Relaxed point defects in Sr2Sc2O5 (C2/m)

Each is one defect in a periodic cell, named by the atoms that it adds and removes. Nearby atoms may have rearranged, and its site needn't be the most stable one. Unless it was free, the lattice is the bulk crystal's, which may come from another functional.

One Sr vacancy (O40Sc16Sr15, charge -2), loosely relaxed in r2SCAN:
71
Lattice="2.4216 8.2987 -5.5996 2.4216 -8.2987 -5.5996 -9.0639 0 -5.4594" pbc="T T T"
O -4.628 -0.002 -13.923
Sc -4.718 -4.157 -11.987
Sc -4.717 4.157 -11.986
Sc -4.717 0 -11.95
O -4.622 -2.076 -11.678
O -4.623 2.075 -11.676
O 1.228 0 -11.391
O -6.59 0 -11.095
O -6.616 4.169 -11.05
O -6.616 -4.171 -11.049
O -0.839 -2.188 -10.966
O -0.839 2.188 -10.965
O -2.95 -4.143 -10.924
O -2.948 4.143 -10.924
O -2.999 0 -10.77
O 2.86 -2.063 -10.582
O 2.861 2.063 -10.584
Sc -2.885 -6.203 -10.474
Sc -2.852 -2.063 -10.523
Sc -2.852 2.063 -10.523
Sc -2.884 6.203 -10.473
Sc 2.965 0 -10.096
Sr -6.032 -2.088 -9.45
Sr -0.496 0.001 -9.472
Sr -6.032 2.087 -9.447
Sr -5.988 -6.269 -9.326
Sr -0.355 -4.145 -9.319
Sr -0.353 4.145 -9.319
Sr -5.984 6.267 -9.327
O -3.642 -6.037 -8.729
O -3.669 -2.082 -8.724
O -3.667 2.082 -8.723
O -3.64 6.036 -8.728
O 1.683 -0.002 -8.592
O 2.059 -4.175 -8.531
O 2.06 4.175 -8.53
O -6.287 -4.135 -8.148
O -6.258 -0.001 -8.148
O -6.288 4.135 -8.148
O -0.508 -6.228 -7.956
O -0.508 6.226 -7.955
O -0.591 -2.093 -7.946
O -0.59 2.093 -7.945
Sr -3.824 0 -7.355
Sr -3.81 -4.117 -7.31
Sr 1.826 -2.038 -7.323
Sr 1.827 2.037 -7.326
Sr -3.812 4.115 -7.309
Sr 1.836 -6.255 -7.191
Sr 1.836 6.252 -7.189
Sc -7.109 0 -6.367
Sc -1.352 -6.296 -6.178
Sc -1.351 6.296 -6.178
Sc -1.299 -2.087 -6.149
Sc -1.299 2.086 -6.149
O -7.059 -2.07 -6.019
O -7.061 2.07 -6.018
O -1.212 -4.157 -5.805
O -1.252 -0.001 -5.775
O -1.213 4.156 -5.805
O -3.296 -2.09 -5.527
O -8.999 -0.001 -5.48
O -3.296 2.089 -5.525
O -5.351 0 -5.267
O 0.492 -2.068 -5.054
O 0.493 2.066 -5.055
Sc 0.526 -4.172 -4.683
Sc 0.504 -0.001 -4.686
Sc 0.526 4.17 -4.684
Sr -2.861 -0.001 -3.689
O -0.394 -0.002 -2.959

One Sr vacancy (O40Sc16Sr15, charge -1, atomic moments summing to 0.8 μB), relaxed in r2SCAN:
71
Lattice="2.4216 8.2987 -5.5996 2.4216 -8.2987 -5.5996 -9.0639 0 -5.4594" pbc="T T T"
O -4.883 0 -13.918
Sc -4.703 -4.164 -11.979
Sc -4.703 4.163 -11.978
Sc -4.749 -0.001 -11.885
O -4.627 -2.071 -11.68
O -4.627 2.07 -11.679
O 1.216 -0.001 -11.354
O -6.617 -4.162 -11.058
O -6.591 0 -11.069
O -6.617 4.161 -11.058
O -0.839 -2.178 -10.951
O -0.839 2.177 -10.951
O -2.943 -4.146 -10.923
O -2.942 4.145 -10.923
O -2.999 -0.001 -10.771
Sc -2.891 -6.213 -10.476
Sc -2.852 -2.069 -10.532
Sc -2.852 2.068 -10.533
Sc -2.89 6.212 -10.477
Sc 3.016 -0.001 -10.268
Sr -0.489 0 -9.494
Sr -6.02 -2.102 -9.417
Sr -6.021 2.101 -9.417
Sr -6.002 -6.241 -9.341
Sr -0.359 -4.123 -9.319
Sr -0.358 4.122 -9.318
Sr -6.002 6.241 -9.339
O -3.665 -6.045 -8.733
O -3.64 -2.089 -8.725
O -3.639 2.089 -8.726
O -3.664 6.044 -8.733
O 1.837 0 -8.567
O 2.04 -4.139 -8.546
O 2.041 4.138 -8.546
O -6.306 -4.141 -8.15
O -6.262 -0.001 -8.161
O -6.306 4.141 -8.151
O -0.523 -6.225 -7.972
O -0.523 6.223 -7.972
O -0.53 -2.029 -7.926
O -0.53 2.028 -7.926
Sr -3.811 -4.116 -7.308
Sr 1.85 -2.091 -7.253
Sr -3.824 0 -7.349
Sr 1.85 2.09 -7.253
Sr -3.811 4.115 -7.307
Sr 1.839 -6.211 -7.241
Sr 1.838 6.209 -7.24
Sc -7.111 0 -6.383
Sc -1.357 -6.28 -6.194
Sc -1.357 6.279 -6.194
Sc -1.292 -2.066 -6.138
Sc -1.292 2.065 -6.137
O -7.074 -2.068 -6.024
O -7.073 2.068 -6.024
O -1.219 -4.149 -5.833
O -1.219 4.148 -5.833
O -1.245 -0.001 -5.722
O -3.297 -2.078 -5.535
O -3.297 2.077 -5.536
O -8.992 -0.001 -5.43
O -5.36 -0.001 -5.281
O 0.45 -6.236 -5.051
O 0.45 6.235 -5.05
O 0.492 -2.074 -5.016
O 0.492 2.073 -5.016
Sc 0.513 -4.177 -4.693
Sc 0.513 4.176 -4.693
Sc 0.515 -0.001 -4.64
Sr -2.853 -0.001 -3.691
O -0.357 -0.001 -2.902

One interstitial O atom (O41Sc16Sr16, charge -2), loosely relaxed in r2SCAN:
73
Lattice="2.4216 8.2987 -5.5996 2.4216 -8.2987 -5.5996 -9.0639 0 -5.4594" pbc="T T T"
Sr -4.164 2.112 -14.803
O -3.932 0.099 -13.267
Sr -1.521 0.074 -12.698
O 1.097 0.027 -11.735
Sc -4.611 -4.168 -11.527
Sc -4.709 4.088 -11.484
Sc -4.672 0.031 -11.442
O -4.712 6.202 -11.352
O -0.896 -1.894 -11.212
O -1.015 2.111 -11.19
O -6.625 -8.203 -10.993
O -4.577 -2.059 -11.022
O -4.584 2.057 -10.957
O -2.599 -4.068 -10.732
Sc 2.826 0.058 -10.633
Sc -2.937 -6.18 -10.264
O -2.864 0.016 -10.303
O -2.949 4.188 -10.331
Sc -2.924 6.3 -10.274
Sc -2.688 -2.089 -10.143
Sc -2.723 2.098 -9.969
O -4.611 -5.111 -9.635
Sr -0.363 4.264 -9.636
Sr -0.267 0.032 -9.512
Sr -0.309 -4.288 -9.44
Sr -6.316 -2.297 -9.288
Sr -6.197 6.406 -9.232
Sr -6.138 2.144 -8.903
O 2.029 4.163 -8.89
O 2.154 -4.156 -8.811
O 2.119 0.07 -8.819
O -3.78 6.437 -8.529
O -2.678 -6.473 -8.299
O -0.324 -2.073 -8.293
O -0.677 2.154 -8.341
O -3.135 -2.218 -8.208
O -0.05 -6.221 -8.079
O -3.529 2.117 -8.14
O -0.473 6.218 -8.139
O -6.152 -0.246 -8.043
O -6.267 4.416 -7.834
O -6.509 -4.237 -7.703
Sr -3.991 -4.404 -7.378
Sr 1.942 -2.07 -7.449
Sr 1.771 2.11 -7.417
Sr 1.91 6.14 -7.424
Sr 2.085 -6.157 -7.348
Sr -3.893 4.384 -7.254
Sr -3.928 -0.078 -7.13
Sc -1.409 -6.246 -6.674
Sc -1.541 -2.083 -6.72
Sc -1.632 2.082 -6.575
O -6.9 2.04 -6.461
Sc -1.378 6.251 -6.417
O -1.444 -4.15 -6.287
Sc -7.121 -0.005 -6.317
O -1.416 -0.008 -6.257
O -1.454 4.171 -6.097
O 2.308 -4.086 -5.706
O 2.328 -0.008 -5.713
O 2.326 4.063 -5.667
O -3.42 -1.988 -5.451
O 0.189 2.059 -5.458
O 0.259 -2.065 -5.43
O -3.354 1.97 -5.353
O 0.344 -6.189 -5.302
O 0.377 6.235 -5.331
Sc 0.284 -4.116 -5.137
Sc 0.348 -0.012 -5.057
O -5.515 0.055 -5.095
Sc 0.356 4.101 -5.021
Sr -2.761 0.08 -3.789
O -0.181 -0.055 -3.158

One interstitial O atom (O41Sc16Sr16, charge -1, atomic moments summing to 0.9 μB), loosely relaxed in r2SCAN:
73
Lattice="2.4216 8.2987 -5.5996 2.4216 -8.2987 -5.5996 -9.0639 0 -5.4594" pbc="T T T"
Sr -4.177 2.095 -14.748
O -3.924 0.046 -13.277
Sr -1.512 0.075 -12.753
O 1.046 0.027 -11.628
Sc -4.629 -4.193 -11.515
Sc -4.68 0.034 -11.458
Sc -4.708 4.107 -11.54
O -4.717 6.22 -11.375
O -1.03 2.116 -11.301
O -0.944 -1.906 -11.225
O -4.631 -2.068 -10.991
O -4.579 2.072 -11.033
O -2.67 -4.09 -10.734
Sc 2.803 0.038 -10.577
Sc -2.888 -6.209 -10.352
O -2.928 4.194 -10.423
O -2.875 0.024 -10.33
Sc -2.923 6.297 -10.316
Sc -2.735 -2.085 -10.185
Sc -2.733 2.113 -10.019
Sr -0.368 4.325 -9.587
O -4.509 -5.432 -9.468
Sr -0.359 -4.299 -9.431
Sr -0.31 -0.035 -9.43
Sr -6.442 -2.179 -9.334
Sr -6.189 6.386 -9.257
Sr -6.154 2.16 -8.943
O 2.093 -4.253 -8.807
O 2.111 0.07 -8.764
O 2.017 4.205 -8.84
O -3.757 6.417 -8.558
O -0.693 2.17 -8.414
O -2.355 -6.366 -8.347
O -0.227 -2.141 -8.256
O -3.023 -2.207 -8.226
O -3.545 2.147 -8.194
O -0.473 6.274 -8.101
O -0.17 -6.303 -8.035
O -6.145 -0.204 -8.025
O -6.498 -4.164 -7.761
O -6.341 4.449 -7.787
Sr 2.013 -2.119 -7.465
Sr -3.996 -4.318 -7.37
Sr 1.764 2.135 -7.432
Sr 1.896 6.192 -7.376
Sr 2.036 -6.196 -7.306
Sr -3.924 4.389 -7.253
Sr -3.894 -0.085 -7.196
Sc -1.478 -2.089 -6.72
Sc -1.623 2.104 -6.631
Sc -1.457 -6.228 -6.461
O -6.922 2.055 -6.473
Sc -1.401 6.257 -6.388
Sc -7.116 0.006 -6.307
O -1.374 -0.008 -6.343
O -1.423 -4.137 -6.202
O -1.469 4.182 -6.115
O 2.335 0.019 -5.661
O 2.402 -8.217 -5.567
O 2.339 -4.156 -5.643
O 2.33 4.088 -5.612
O -3.399 -1.973 -5.462
O 0.182 2.076 -5.515
O 0.323 -2.059 -5.404
O -3.314 1.969 -5.399
O 0.312 -6.188 -5.26
O 0.342 6.23 -5.272
Sc 0.304 -4.102 -5.069
Sc 0.353 0.021 -5.095
O -5.484 0.055 -5.106
Sc 0.335 4.095 -5.01
Sr -2.73 0.019 -3.87
O -0.192 -0.02 -3.192

One interstitial Sr atom (O40Sc16Sr17, charge +2), loosely relaxed in r2SCAN:
73
Lattice="2.4216 8.2987 -5.5996 2.4216 -8.2987 -5.5996 -9.0639 0 -5.4594" pbc="T T T"
Sr -2.659 0.006 -15.422
O -4.604 -0.004 -14.065
Sr -0.992 0.002 -12.771
Sc -4.781 0.02 -12.104
Sc -4.767 -4.307 -12.015
Sc -4.774 4.332 -12.036
O -4.653 -2.135 -11.902
O -4.65 2.166 -11.924
Sc 1.106 2.103 -11.66
Sc 1.104 -2.086 -11.627
O 1.113 0.009 -11.407
O -2.921 0.013 -11.295
O -0.911 -2.145 -11.208
O -6.594 0.017 -11.157
O -0.896 2.156 -11.187
O -6.672 -4.189 -10.905
O -6.666 4.208 -10.89
Sc -2.907 -2.067 -10.714
Sc -2.901 2.095 -10.732
Sc -2.959 -6.239 -10.542
O -3.158 -4.165 -10.489
O 2.782 2.138 -10.46
O -3.136 4.193 -10.549
Sc -2.95 6.264 -10.545
O 2.784 -2.11 -10.419
Sc 2.884 0.018 -10.105
Sr -0.663 -4.162 -9.53
Sr -5.913 -2.067 -9.508
Sr -5.908 2.099 -9.484
Sr -0.631 4.187 -9.538
Sr -0.634 0.03 -9.183
Sr -6.365 -5.765 -8.955
O -3.455 -1.803 -8.879
O -3.458 1.838 -8.898
Sr -6.352 5.776 -8.919
O -3.952 -6.393 -8.754
O -3.942 6.402 -8.765
O 1.623 0.035 -8.549
O 2.948 -4.219 -8.259
O -6.064 0.012 -8.286
O 2.893 4.248 -8.269
O -0.543 -2.269 -7.988
O -0.657 -6.158 -7.945
O -0.573 2.319 -7.948
O -0.665 6.167 -7.912
O -5.809 -3.8 -7.836
O -5.76 3.825 -7.788
Sr -3.546 -4.059 -7.627
Sr -3.49 4.087 -7.641
Sr 1.84 -2.065 -7.389
Sr 1.823 2.117 -7.358
Sr -3.853 0.022 -7.289
Sr 1.729 -6.178 -7.115
Sc -7.501 0.004 -7.051
Sr 1.72 6.199 -7.101
Sc -1.331 -2.08 -6.22
Sc -1.337 2.112 -6.174
O -7.145 -1.838 -6.071
O -7.149 1.855 -6.066
O -1.28 0.013 -5.881
O -1.294 -4.113 -5.656
O -3.354 -2.139 -5.616
O -3.365 2.172 -5.625
O -1.3 4.138 -5.587
O 0.451 -2.033 -5.148
O 0.447 2.058 -5.102
O -5.094 0.012 -4.953
Sc 0.575 0.009 -4.854
Sc 0.501 -4.038 -4.664
Sc 0.509 4.068 -4.644
Sr -2.849 -0.001 -3.781
O 0.026 -0.008 -2.935
O -0.296 0.019 -0.254

One interstitial Sc atom (O40Sc17Sr16, charge +3), loosely relaxed in r2SCAN:
73
Lattice="2.4216 8.2987 -5.5996 2.4216 -8.2987 -5.5996 -9.0639 0 -5.4594" pbc="T T T"
Sr -3.954 1.849 -14.78
O -3.397 -0.018 -13.613
Sr -1.194 0.08 -13.087
Sc -4.858 -4.21 -12.491
Sc -4.771 -0.037 -12.183
O -4.639 -2.135 -12.122
Sc -4.801 4.145 -12.091
O -4.701 2.06 -11.784
Sc 1.087 2.053 -11.677
O -4.846 -6.181 -11.61
O 1.055 -0.021 -11.24
O -0.961 2.042 -11.184
O -3.105 -4.164 -11.056
O -0.968 -2.129 -11.143
O 4.742 -0.064 -11.144
O -6.465 -4.005 -10.76
Sc -2.987 -2.057 -10.829
O -3.05 -0.045 -10.798
O -3.026 4.132 -10.759
Sc -2.967 2.03 -10.592
O 2.738 -2.116 -10.517
Sc -2.981 6.209 -10.509
Sc 2.885 -0.067 -10.304
Sc -4.714 -4.14 -9.636
Sr -5.981 1.945 -9.502
Sr -0.613 -4.183 -9.422
Sr -0.702 -0.012 -9.426
Sr -0.596 4.161 -9.276
Sr -6.042 6.251 -9.279
O -3.9 -2.393 -9.024
Sr -6.483 -1.851 -9.027
O -3.732 -5.802 -8.887
O -3.48 1.966 -8.717
O -3.576 6.191 -8.676
O 2.868 4.197 -8.378
O 2.516 -4.229 -8.288
O 2.836 0.088 -8.342
O -6.029 4.006 -8.328
O -5.858 -4.165 -7.999
O -0.611 -2.124 -7.984
O -0.441 2.092 -7.999
O -0.663 -6.295 -7.925
O -6.08 0.158 -7.903
O -0.526 6.215 -7.905
Sr -3.817 4.075 -7.454
Sr -3.796 -0.059 -7.351
Sr 1.782 -6.376 -7.287
Sr 1.854 -2.016 -7.268
Sr 1.857 2.111 -7.258
Sr 1.813 6.189 -7.163
Sr -3.691 -4.16 -6.909
Sc -7.208 0.042 -6.306
O -7.108 -2.065 -6.151
Sc -1.324 -2.101 -6.16
Sc -1.353 2.082 -6.243
Sc -1.388 6.178 -6.124
O -1.332 -0.011 -5.876
O -1.318 4.12 -5.727
O 2.315 4.128 -5.654
O -1.347 -4.167 -5.62
O -3.379 -2.048 -5.558
O -3.377 2.055 -5.585
O 2.381 -0.068 -5.525
O 0.448 -6.22 -5.06
O 0.41 -2.094 -5.116
O -5.509 0.018 -5.071
Sc -5.369 2.056 -5.076
O 0.36 2.058 -5.065
Sc 0.438 0.019 -4.799
Sc 0.576 -4.138 -4.722
Sc 0.524 4.104 -4.67
Sr -2.836 -0.055 -3.787
O -0.132 -0.108 -2.928

One interstitial Sc atom (O40Sc17Sr16, charge +2, atomic moments summing to 0.8 μB), loosely relaxed in r2SCAN:
73
Lattice="2.4216 8.2987 -5.5996 2.4216 -8.2987 -5.5996 -9.0639 0 -5.4594" pbc="T T T"
Sr -3.976 1.871 -14.762
O -3.411 -0.022 -13.636
Sr -1.194 0.064 -13.11
Sc -4.855 -4.208 -12.501
O -4.635 -2.143 -12.15
Sc -4.771 -0.04 -12.187
Sc -4.786 4.155 -12.089
O -4.706 2.049 -11.8
Sc 1.088 2.053 -11.693
O -4.896 -6.106 -11.525
O 1.066 -0.02 -11.237
O -0.957 2.021 -11.193
O -0.952 -2.108 -11.145
O 4.745 -0.057 -11.132
O -3.047 -4.155 -11.046
O -6.673 -0.09 -10.967
O -6.502 -3.946 -10.76
Sc -2.987 -2.071 -10.831
O -3.035 -0.052 -10.829
O -2.998 4.113 -10.766
Sc -2.97 2.023 -10.603
O 2.758 -2.116 -10.522
Sc -2.992 6.211 -10.505
Sc 2.894 -0.068 -10.293
Sc -4.725 -4.176 -9.682
Sr -0.637 -4.185 -9.457
Sr -5.981 1.932 -9.515
Sr -0.709 -0.024 -9.434
Sr -0.63 4.17 -9.292
Sr -6.051 6.227 -9.284
O -3.918 -2.407 -9.045
Sr -6.47 -1.863 -8.986
O -3.747 -5.817 -8.858
O -3.495 1.944 -8.734
O -3.631 6.171 -8.675
O 2.857 4.195 -8.371
O 2.548 -4.229 -8.292
O 2.82 0.076 -8.326
O -6.01 3.98 -8.319
O -5.869 -4.166 -8.012
O -0.593 -2.138 -7.991
O -0.434 2.103 -8.016
O -0.655 -6.276 -7.932
O -6.098 0.181 -7.872
O -0.534 6.21 -7.914
Sr -3.797 4.057 -7.453
Sr 1.796 -6.38 -7.264
Sr -3.797 -0.041 -7.322
Sr 1.853 -2.032 -7.227
Sr 1.87 2.122 -7.248
Sr 1.841 6.222 -7.167
Sr -3.695 -4.164 -6.94
Sc -1.342 2.086 -6.251
O -7.12 -2.072 -6.166
Sc -1.334 -2.103 -6.173
Sc -7.157 0.066 -6.22
Sc -1.373 6.181 -6.126
O -1.327 -0.008 -5.906
O -1.309 4.125 -5.72
O -1.357 -4.172 -5.618
O -3.372 -2.06 -5.588
O -3.35 2.062 -5.612
O 2.321 4.131 -5.644
O 0.387 -2.083 -5.088
Sc -5.373 2.05 -5.051
O 0.379 2.059 -5.079
O 0.441 -6.22 -5.037
O -5.396 0.009 -4.998
Sc 0.424 0.016 -4.795
Sc 0.566 -4.128 -4.717
Sc 0.533 4.103 -4.681
Sr -2.864 -0.043 -3.817
O -0.257 -0.078 -2.968

O in place of one Sr atom (O41Sc16Sr15, charge -2), loosely relaxed in r2SCAN:
72
Lattice="2.4216 8.2987 -5.5996 2.4216 -8.2987 -5.5996 -9.0639 0 -5.4594" pbc="T T T"
O -4.14 0 -16.578
O -4.972 0 -13.809
O -3.451 0 -13.485
Sc -4.689 -4.131 -11.929
Sc -4.689 4.132 -11.929
Sc -4.618 0 -11.736
O -4.602 -2.066 -11.522
O 1.219 0 -11.508
O -4.603 2.066 -11.522
O -6.599 0.001 -11.088
O -6.608 -4.163 -11.046
O -0.838 -2.176 -10.968
O -0.837 2.177 -10.968
O -6.609 4.164 -11.046
O -2.927 -4.146 -10.876
O -2.926 4.147 -10.877
Sc -2.845 -6.218 -10.485
Sc -2.845 6.218 -10.485
Sc -2.835 -2.095 -10.394
O -3.007 0.001 -10.414
Sc -2.835 2.096 -10.395
Sc 2.922 0 -10.28
Sr -0.455 0 -9.534
Sr -6.05 -2.146 -9.371
Sr -6.05 2.148 -9.371
Sr -5.927 -6.297 -9.315
Sr -0.332 -4.124 -9.324
Sr -0.332 4.125 -9.324
Sr -5.926 6.298 -9.315
O -3.55 -6.04 -8.724
O 1.739 0 -8.699
O -3.55 6.04 -8.724
O 2.067 -4.113 -8.568
O -3.691 -2.182 -8.625
O -3.691 2.183 -8.625
O 2.068 4.115 -8.568
O -6.226 0.001 -8.157
O -6.281 -4.213 -8.095
O -6.282 4.214 -8.096
O -0.449 -6.21 -8.004
O -0.568 -2.042 -7.963
O -0.567 2.043 -7.963
O -0.449 6.21 -8.003
Sr -3.803 0.001 -7.424
Sr 1.875 -1.975 -7.328
Sr 1.875 1.975 -7.328
Sr 1.873 -6.199 -7.225
Sr -3.802 -4.179 -7.244
Sr -3.802 4.18 -7.244
Sr 1.874 6.199 -7.225
Sc -7.108 0 -6.388
Sc -1.36 -6.28 -6.263
Sc -1.36 6.281 -6.262
Sc -1.288 -2.069 -6.164
Sc -1.288 2.07 -6.165
O -7.046 -2.077 -6.037
O -7.047 2.077 -6.036
O -1.219 -4.152 -5.868
O -1.219 4.153 -5.868
O -1.225 0 -5.731
O -3.267 -2.079 -5.508
O -3.267 2.08 -5.508
O -5.346 0 -5.308
O 0.425 -6.237 -5.1
O 0.425 6.237 -5.1
O 0.49 -2.077 -5.042
O 0.49 2.078 -5.041
Sc 0.517 -4.19 -4.732
Sc 0.542 0.001 -4.661
Sc 0.517 4.191 -4.731
Sr -2.823 0 -3.693
O -0.283 0 -2.888

O in place of one Sr atom (O41Sc16Sr15, charge -1, atomic moments summing to 0.8 μB), loosely relaxed in r2SCAN:
72
Lattice="2.4216 8.2987 -5.5996 2.4216 -8.2987 -5.5996 -9.0639 0 -5.4594" pbc="T T T"
O -4.147 0 -16.585
O -4.943 0 -13.814
O -3.435 0.001 -13.493
Sc -4.698 -4.132 -11.915
Sc -4.697 4.133 -11.915
Sc -4.617 0 -11.739
O -4.595 -2.069 -11.516
O 1.216 0 -11.516
O -4.595 2.069 -11.517
O -6.588 0 -11.082
O -6.607 -4.17 -11.032
O -0.853 -2.189 -11
O -0.852 2.19 -11
O -6.606 4.171 -11.031
O -2.938 -4.168 -10.82
O -2.936 4.168 -10.823
Sc -2.833 6.236 -10.514
Sc -2.843 -2.091 -10.385
O -3.013 0.001 -10.404
Sc -2.844 2.093 -10.386
Sc 2.914 -0.001 -10.291
Sr -0.458 0 -9.538
Sr -6.049 -2.146 -9.36
Sr -6.048 2.148 -9.361
Sr -5.971 -6.291 -9.325
Sr -0.32 -4.121 -9.318
Sr -0.32 4.124 -9.316
Sr -5.96 6.292 -9.323
O -3.542 -6.038 -8.713
O 1.737 0.001 -8.706
O -3.545 6.039 -8.713
O 2.088 -4.116 -8.563
O -3.69 -2.183 -8.618
O -3.69 2.186 -8.619
O 2.088 4.116 -8.562
O -6.25 -4.218 -8.066
O -6.216 0.001 -8.143
O -6.25 4.218 -8.065
O -0.483 -6.215 -8.017
O -0.57 -2.041 -7.981
O -0.567 2.042 -7.981
O -0.481 6.213 -8.015
Sr -3.794 0.001 -7.442
Sr 1.878 -1.97 -7.329
Sr 1.879 1.971 -7.328
Sr 1.863 -6.197 -7.236
Sr -3.807 -4.145 -7.215
Sr -3.805 4.155 -7.224
Sr 1.863 6.196 -7.235
Sc -7.121 -0.001 -6.391
Sc -1.359 -6.277 -6.253
Sc -1.36 6.278 -6.254
Sc -1.279 -2.063 -6.178
Sc -1.278 2.064 -6.18
O -7.038 -2.073 -6.029
O -7.039 2.073 -6.031
O -1.232 -4.148 -5.871
O -1.232 4.149 -5.872
O -1.226 0.001 -5.746
O -3.28 -2.07 -5.532
O -3.279 2.071 -5.538
O -5.353 -0.001 -5.271
O 0.425 -6.234 -5.103
O 0.492 -2.076 -5.056
O 0.492 2.077 -5.055
O 0.425 6.234 -5.104
Sc -5.251 2.06 -4.924
Sc 0.508 -4.181 -4.74
Sc 0.547 0 -4.673
Sc 0.509 4.183 -4.741
Sr -2.785 -0.003 -3.703
O -0.262 0 -2.888

O in place of one Sr atom (O41Sc16Sr15, charge -3, atomic moments summing to 0.9 μB), loosely relaxed in r2SCAN:
72
Lattice="2.4216 8.2987 -5.5996 2.4216 -8.2987 -5.5996 -9.0639 0 -5.4594" pbc="T T T"
O -4.116 0.001 -16.524
O -5.158 0.002 -13.832
O -3.013 0 -13.221
Sc -4.721 -4.13 -11.982
Sc -4.721 4.13 -11.983
Sc -4.538 0 -11.883
O -4.602 -2.07 -11.565
O -4.602 2.071 -11.565
O 1.198 0 -11.53
O -0.852 -2.191 -10.969
O -0.852 2.191 -10.969
O -2.947 -4.145 -10.944
O -2.947 4.146 -10.945
Sc -2.855 -6.21 -10.548
Sc -2.855 6.21 -10.548
Sc -2.861 -2.099 -10.422
Sc -2.86 2.1 -10.423
O -3.05 0.001 -10.314
Sc 2.903 0.001 -10.218
Sr -0.542 0.001 -9.584
Sr -6.05 -2.149 -9.437
Sr -6.05 2.15 -9.437
Sr -0.332 -4.124 -9.299
Sr -0.333 4.125 -9.3
Sr -5.867 -6.455 -9.163
Sr -5.867 6.456 -9.163
O -3.455 -6.008 -8.756
O -3.456 6.008 -8.756
O -3.721 -2.219 -8.655
O 1.557 0 -8.74
O -3.721 2.22 -8.655
O 2.06 -4.104 -8.545
O 2.06 4.105 -8.546
O -6.318 -4.241 -8.159
O -6.221 0.001 -8.209
O -6.319 4.241 -8.16
O -0.419 -6.212 -7.976
O -0.419 6.211 -7.975
O -0.625 -2.047 -7.935
O -0.624 2.048 -7.935
Sr -3.804 0.001 -7.519
Sr -3.796 -4.181 -7.262
Sr 1.873 -1.916 -7.346
Sr 1.873 1.917 -7.346
Sr -3.796 4.182 -7.261
Sr 1.88 -6.186 -7.166
Sr 1.881 6.186 -7.165
Sc -7.135 0 -6.445
Sc -1.356 -6.28 -6.246
Sc -1.356 6.281 -6.245
O -7.063 -2.076 -6.093
Sc -1.278 -2.068 -6.116
O -7.064 2.076 -6.092
Sc -1.277 2.069 -6.116
O -1.209 -4.154 -5.832
O -1.208 4.154 -5.831
O -1.213 0.001 -5.656
O 2.444 0.001 -5.663
O 2.436 -4.128 -5.633
O 2.436 4.129 -5.632
O -3.271 -2.087 -5.512
O -3.272 2.088 -5.513
O -5.37 0 -5.359
O 0.413 -6.243 -5.074
O 0.413 6.244 -5.073
O 0.497 -2.08 -4.997
O 0.497 2.081 -4.996
Sc 0.545 -4.203 -4.695
Sc 0.545 4.204 -4.693
Sc 0.582 0 -4.623
Sr -2.828 0 -3.658
O -0.203 0 -2.813

O in place of one Sc atom (O41Sc15Sr16, charge +1), loosely relaxed in r2SCAN:
72
Lattice="2.4216 8.2987 -5.5996 2.4216 -8.2987 -5.5996 -9.0639 0 -5.4594" pbc="T T T"
O -4.072 -0.022 -16.223
O -4.243 0.358 -13.324
Sr -1.397 -0.007 -12.889
O -4.574 0.501 -12.038
Sc -4.636 -4.172 -11.866
O 1.117 -0.006 -11.887
Sc -4.666 4.232 -11.881
O -4.574 -2.159 -11.659
O -4.584 1.937 -11.662
O -4.588 -6.246 -11.425
O -4.637 6.196 -11.408
O -0.835 -2.084 -11.126
O -0.802 2.104 -11.085
O -6.592 4.045 -11.083
O -2.872 -4.154 -10.701
O -2.556 0.005 -10.724
Sc 2.931 -0.005 -10.674
O -2.967 4.071 -10.749
Sc -2.925 -2.013 -10.525
Sc -2.782 1.985 -10.398
Sc -2.834 -6.207 -10.29
Sc -2.85 6.175 -10.282
Sr -6.051 -1.991 -9.477
Sr -6.1 -6.077 -9.433
Sr -0.345 -3.901 -9.389
Sr -0.297 -0.055 -9.435
Sr -6.075 1.969 -9.373
Sr -0.305 3.939 -9.393
Sr -6.145 6.114 -9.276
O 2.121 -0.028 -8.901
O 2.107 -3.854 -8.721
O -3.699 -2.004 -8.73
O -3.702 1.976 -8.701
O 2.082 3.868 -8.671
O -3.765 -6.206 -8.532
O -3.782 6.179 -8.534
O -0.601 -6.051 -8.256
O -0.613 6.073 -8.271
O -6.292 -4.032 -8.049
O -6.387 -0.041 -7.968
O -6.253 3.993 -8.042
O -0.444 -1.952 -7.88
O -0.513 1.922 -7.942
Sr 1.88 -5.977 -7.526
Sr 1.899 6.029 -7.523
Sr -3.868 -4.034 -7.323
Sr 1.907 1.854 -7.275
Sr -3.867 4.014 -7.288
Sr 2.035 -1.875 -7.236
Sr -3.9 -0.038 -7.234
Sc -1.344 6.177 -6.458
Sc -1.339 -6.183 -6.442
Sc -1.356 2.019 -6.17
Sc -1.33 -2.045 -6.145
Sc -7.117 -0.01 -6.126
O -1.276 -4.135 -5.952
O -1.304 4.123 -5.986
O -1.312 -0.013 -5.671
O 2.422 -4.139 -5.646
O -3.378 -2.102 -5.637
O -3.366 2.013 -5.638
O 2.14 0.023 -5.534
O 0.467 6.222 -5.467
O 0.453 -6.245 -5.434
O -5.351 -0.036 -4.986
O 0.303 2.095 -4.861
Sc 0.465 4.177 -4.878
Sc 0.471 -4.194 -4.843
O 0.319 -2.1 -4.811
Sc 0.384 -0.001 -4.524
Sr -2.851 0.013 -3.679
O -0.497 0.021 -2.733
